Relaxed surfaces of Cu2GeTe3 (Pnma)

Miller indices refer to the conventional cell with roughly a = 7.0 Å, b = 12.8 Å, c = 7.4 Å. A slab's termination, or an adsorbate's site, needn't be the most stable one. Unless it was free, the lattice is the bulk crystal's, which may come from another functional.

A (100) slab (16 Cu, 8 Ge and 24 Te atoms), relaxed in r2SCAN:
48
Lattice="7.3336 0 0 0 12.8526 0 0 0 26.1122" pbc="T T F"
Ge 6.413 3.213 6.77
Te 0.347 9.639 7.624
Te 4.018 7.491 7.703
Te 4.018 11.788 7.703
Te 0.234 1.01 7.872
Te 0.234 5.416 7.872
Te 3.95 3.213 8.125
Ge 2.793 9.639 8.498
Cu 2.693 0.931 8.582
Cu 2.693 5.495 8.582
Cu 6.397 7.681 8.618
Cu 6.397 11.598 8.618
Cu 0.712 1.109 10.376
Cu 0.712 5.318 10.376
Ge 4.346 3.213 10.699
Te 6.718 7.45 11.177
Te 6.718 11.829 11.177
Te 3.104 9.639 11.285
Te 3.068 1.016 11.398
Te 6.941 3.213 11.374
Te 3.068 5.41 11.398
Ge 0.558 9.639 12.024
Cu 4.35 7.557 12.12
Cu 4.35 11.722 12.12
Cu 2.983 1.13 13.992
Cu 2.983 5.296 13.992
Ge 6.775 3.213 14.088
Te 4.265 7.442 14.714
Te 0.393 9.639 14.738
Te 4.265 11.837 14.714
Te 4.229 3.213 14.828
Te 0.615 1.023 14.935
Te 0.615 5.403 14.935
Ge 2.988 9.639 15.413
Cu 6.622 7.535 15.736
Cu 6.622 11.744 15.736
Cu 0.937 1.255 17.494
Cu 0.937 5.172 17.494
Cu 4.64 7.357 17.53
Cu 4.64 11.922 17.53
Ge 4.541 3.213 17.614
Te 3.384 9.639 17.987
Te 7.099 7.436 18.241
Te 7.099 11.843 18.241
Te 3.315 1.064 18.409
Te 3.315 5.362 18.409
Te 6.986 3.213 18.488
Ge 0.921 9.639 19.342

A (010) slab (8 Cu, 4 Ge and 12 Te atoms), relaxed in r2SCAN:
24
Lattice="7.0654 0 0 0 7.3336 0 0 0 24.9746" pbc="T T F"
Te 5.013 4.204 7.061
Te 1.48 6.796 7.061
Cu 2.656 4.679 7.749
Cu 6.189 6.321 7.749
Ge 2.237 0.569 9.267
Te 4.967 0.555 9.29
Te 1.434 3.111 9.29
Ge 5.769 3.098 9.267
Cu 2.379 4.349 11.307
Cu 5.912 6.651 11.307
Te 4.955 4.299 11.434
Te 1.422 6.702 11.434
Te 5.643 0.632 13.541
Te 2.111 3.035 13.541
Cu 1.154 0.682 13.668
Cu 4.686 2.984 13.668
Ge 1.296 4.236 15.708
Te 5.631 4.222 15.684
Te 2.099 6.778 15.684
Ge 4.829 6.765 15.708
Cu 0.877 1.012 17.226
Cu 4.409 2.655 17.226
Te 5.585 0.537 17.913
Te 2.053 3.129 17.913

A (011) slab (16 Cu, 8 Ge and 24 Te atoms), relaxed in r2SCAN:
48
Lattice="7.0654 0 0 0 14.7977 0 0 0 24.8857" pbc="T T F"
Te 2.144 4.338 7.016
Te 5.687 6.869 7.03
Te 1.389 11.737 7.016
Te 4.911 14.268 7.03
Ge 4.494 4.797 7.83
Cu 0.958 6.387 7.812
Ge 6.104 12.195 7.83
Cu 2.574 13.785 7.812
Cu 5.957 0.4 9.181
Te 1.436 0.76 9.243
Cu 1.184 3.442 9.193
Cu 4.641 7.799 9.181
Te 2.097 8.159 9.243
Cu 2.349 10.841 9.193
Te 5.709 3.085 9.273
Te 4.889 10.484 9.273
Cu 4.701 4.4 11.23
Cu 5.898 11.799 11.23
Te 5.665 6.781 11.303
Te 4.933 14.18 11.303
Te 2.127 4.39 11.379
Ge 1.328 6.873 11.38
Te 1.405 11.789 11.379
Ge 2.205 14.272 11.38
Ge 5.738 0.656 13.505
Te 4.938 3.139 13.507
Ge 4.861 8.055 13.505
Te 5.66 10.538 13.507
Te 1.4 0.747 13.582
Te 2.132 8.146 13.582
Cu 2.365 3.128 13.655
Cu 1.168 10.527 13.655
Te 1.357 4.444 15.613
Te 5.63 6.768 15.642
Te 2.176 11.843 15.613
Te 4.968 14.167 15.642
Cu 5.881 4.087 15.693
Cu 1.108 7.129 15.705
Cu 4.717 11.486 15.693
Cu 2.425 14.528 15.705
Cu 6.107 1.142 17.074
Ge 2.572 2.732 17.056
Cu 4.491 8.541 17.074
Ge 0.961 10.131 17.056
Te 1.378 0.66 17.856
Te 4.922 3.191 17.87
Te 2.155 8.059 17.856
Te 5.677 10.59 17.87

A (001) slab (16 Cu, 8 Ge and 24 Te atoms), relaxed in r2SCAN:
48
Lattice="7.0654 0 0 0 12.8526 0 0 0 26.6534" pbc="T T F"
Ge 6.211 3.213 6.908
Te 1.743 7.463 7.2
Te 1.743 11.816 7.2
Te 1.778 3.213 7.331
Cu 4.139 7.429 7.894
Cu 4.139 11.85 7.894
Te 5.332 9.639 8.298
Cu 2.685 1.089 8.442
Cu 2.685 5.337 8.442
Te 5.275 1.178 8.483
Te 5.275 5.248 8.483
Ge 1.065 9.639 8.461
Te 1.663 1.042 10.832
Te 1.663 5.385 10.832
Cu 6.162 1.131 10.862
Cu 6.162 5.295 10.862
Ge 4.606 9.639 10.894
Te 1.861 9.639 11.018
Te 5.221 3.213 12.01
Ge 2.453 3.213 12.079
Te 5.469 7.463 12.124
Te 5.469 11.816 12.124
Cu 0.978 7.513 12.162
Cu 0.978 11.766 12.162
Te 1.936 7.463 14.53
Cu 4.511 7.513 14.491
Te 1.936 11.816 14.53
Cu 4.511 11.766 14.491
Te 1.689 3.213 14.644
Ge 5.986 3.213 14.574
Te 5.394 9.639 15.635
Te 5.196 1.042 15.822
Cu 2.629 1.131 15.791
Cu 2.629 5.295 15.791
Te 5.196 5.385 15.822
Ge 1.074 9.639 15.76
Cu 6.218 1.089 18.212
Te 1.742 1.178 18.171
Te 1.742 5.248 18.171
Cu 6.218 5.337 18.212
Ge 4.598 9.639 18.193
Te 1.799 9.639 18.356
Cu 0.606 7.429 18.759
Cu 0.606 11.85 18.759
Te 5.311 3.213 19.323
Te 5.276 7.463 19.453
Te 5.276 11.816 19.453
Ge 2.678 3.213 19.745
